Relaxed point defects in In4AsP3 (Amm2)

Each is one defect in a periodic cell, named by the atoms that it adds and removes. Nearby atoms may have rearranged, and its site needn't be the most stable one. Unless it was free, the lattice is the bulk crystal's, which may come from another functional.

One As vacancy (As11In48P36, charge +3), relaxed in r2SCAN+rVV10:
95
Lattice="0 8.3916 -11.8701 0 8.3916 11.8701 12.5864 8.3916 0" pbc="T T T"
P 4.208 10.491 -10.439
P 8.375 14.686 -10.444
In 2.102 10.454 -9.003
In 10.479 14.728 -8.995
P 2.102 8.391 -7.505
As 2.098 12.568 -7.473
As 6.3 12.576 -7.486
As 10.482 12.601 -7.485
P 10.485 16.778 -7.481
In 0.013 8.388 -6.058
In 4.189 8.393 -6.056
In 4.21 12.619 -5.963
In 8.395 16.784 -6.004
In 8.39 12.587 -5.938
P 4.236 6.322 -4.523
P 4.234 10.467 -4.526
P 8.393 10.48 -4.521
P 4.205 14.692 -4.499
P 8.394 14.695 -4.521
P 12.552 14.71 -4.524
P 8.388 18.871 -4.517
P 12.548 18.851 -4.525
In 2.102 5.874 -3.318
In 2.097 10.909 -3.324
In 10.481 10.518 -3.056
In 2.1 14.688 -3.061
In 6.307 14.659 -3.057
In 6.326 10.582 -3.048
In 10.46 14.593 -3.046
In 10.457 18.975 -3.045
As 6.273 8.392 -1.609
As 10.471 8.393 -1.55
As 10.51 16.784 -1.608
P 2.1 4.174 -1.495
P 2.1 12.609 -1.501
P 6.315 12.61 -1.539
P 10.47 12.566 -1.537
As 2.099 16.783 -1.517
As 6.312 16.782 -1.549
P 10.47 21.001 -1.533
In 4.243 4.162 -0.068
In 12.543 12.549 -0.072
In 4.241 12.627 -0.075
In 12.544 21.012 -0.072
In 8.386 8.39 -0.006
In 12.565 8.387 -0.005
In 8.392 12.587 -0.044
In 4.218 16.786 -0.004
In 8.397 16.784 -0.005
In 8.394 20.978 -0.035
In 4.546 8.397 0.263
In 12.239 16.779 0.263
P 0.028 6.237 1.449
P 4.169 6.246 1.447
P 0.031 10.539 1.447
P 4.172 10.549 1.447
P 8.378 10.49 1.421
P 12.584 10.486 1.427
P 4.202 14.688 1.427
P 8.408 14.685 1.422
P 8.415 18.88 1.426
P 12.581 23.073 1.429
In 6.311 6.333 2.918
In 10.482 10.434 2.872
In 6.317 10.465 2.913
In 2.098 14.718 2.868
In 6.305 14.741 2.871
In 10.47 14.71 2.916
In 6.312 18.837 2.876
In 10.478 18.843 2.921
In 2.099 6.341 2.954
In 2.101 10.444 2.953
P 2.101 8.393 4.435
P 6.289 8.399 4.404
As 2.098 12.606 4.399
As 6.303 12.611 4.383
As 10.48 12.563 4.385
P 6.303 16.787 4.389
P 10.498 16.776 4.406
In 4.207 8.396 5.893
In 4.211 12.564 5.908
In 8.39 12.587 5.937
In 12.572 12.61 5.907
In 8.39 16.781 5.868
In 12.581 16.781 5.894
In 12.573 20.951 5.91
P 4.203 10.49 7.372
P 8.397 14.694 7.354
P 12.584 14.685 7.37
P 12.584 18.877 7.372
In 2.101 10.487 8.812
In 6.303 10.517 8.819
In 6.329 14.59 8.828
In 10.484 14.658 8.818
P 6.318 12.565 10.338

As in place of one In atom (As13In47P36, charge +2), relaxed in r2SCAN+rVV10:
96
Lattice="0 8.3916 -11.8701 0 8.3916 11.8701 12.5864 8.3916 0" pbc="T T T"
P 4.21 10.504 -10.43
P 8.368 14.659 -10.426
In 2.135 10.398 -8.979
In 10.444 14.766 -8.974
As 2.068 12.563 -7.513
As 10.508 12.598 -7.512
P 2.095 8.387 -7.437
As 6.288 12.578 -7.433
P 10.484 16.779 -7.435
In 4.209 8.386 -5.969
In 8.369 16.777 -5.968
In 12.583 16.776 -5.96
In 4.159 12.575 -5.932
In 8.417 12.587 -5.932
In 12.583 12.598 -5.943
In 12.579 20.952 -5.943
P 4.196 6.293 -4.49
P 4.198 10.48 -4.491
P 8.426 10.467 -4.485
P 4.146 14.693 -4.481
P 8.38 14.683 -4.49
P 12.58 14.68 -4.487
P 8.383 18.871 -4.489
P 12.583 18.872 -4.487
In 6.27 14.629 -3.051
In 2.097 6.264 -3.039
In 2.1 10.495 -3.037
In 6.305 10.532 -3.049
In 10.526 10.562 -3.038
In 2.045 14.594 -3.033
In 10.477 14.661 -3.038
In 10.481 18.896 -3.036
As 6.352 8.386 -1.556
As 6.227 16.776 -1.558
P 2.107 4.199 -1.525
As 2.121 8.38 -1.514
P 2.108 12.563 -1.523
P 6.289 12.581 -1.536
P 10.472 12.594 -1.525
As 10.459 16.778 -1.515
P 10.471 20.962 -1.524
As 10.578 8.389 -1.441
As 1.997 16.775 -1.443
In 4.208 4.202 -0.051
In 8.371 12.599 -0.051
In 12.583 12.584 -0.107
In 12.582 20.975 -0.105
In 4.24 8.383 0.004
In 4.209 12.563 -0.048
In 8.339 16.779 0.002
In 12.582 16.778 -0.009
In 8.371 20.962 -0.05
As 12.583 25.166 -0.002
In 8.371 8.393 0.08
In 4.206 16.771 0.076
P 12.585 10.337 1.339
P 4.208 6.282 1.44
P 4.205 10.485 1.441
P 8.368 10.512 1.448
P 12.583 14.648 1.429
P 4.212 14.651 1.447
P 8.373 14.677 1.439
P 8.373 18.881 1.437
P 12.583 18.909 1.429
P 12.581 23.21 1.351
In 2.1 6.327 2.878
In 6.279 6.318 2.93
In 2.097 10.441 2.881
In 10.449 10.397 2.892
In 6.276 10.454 2.932
In 6.303 14.709 2.93
In 10.481 14.721 2.878
In 2.133 14.765 2.895
In 6.301 18.843 2.925
In 10.48 18.835 2.878
P 2.092 8.382 4.392
P 6.281 8.386 4.424
As 2.071 12.597 4.357
As 6.288 12.583 4.442
As 10.506 12.565 4.356
P 6.298 16.778 4.423
P 10.486 16.778 4.39
In 4.174 8.382 5.884
In 4.159 12.588 5.942
In 8.418 12.575 5.943
In 8.403 16.776 5.882
In 12.582 16.776 5.855
P 12.582 14.684 7.348
P 12.582 18.867 7.348
P 4.153 10.466 7.386
P 8.426 14.696 7.39
In 6.273 10.531 8.821
In 2.052 10.556 8.833
In 6.304 14.632 8.822
In 10.527 14.604 8.837
P 6.29 12.581 10.334
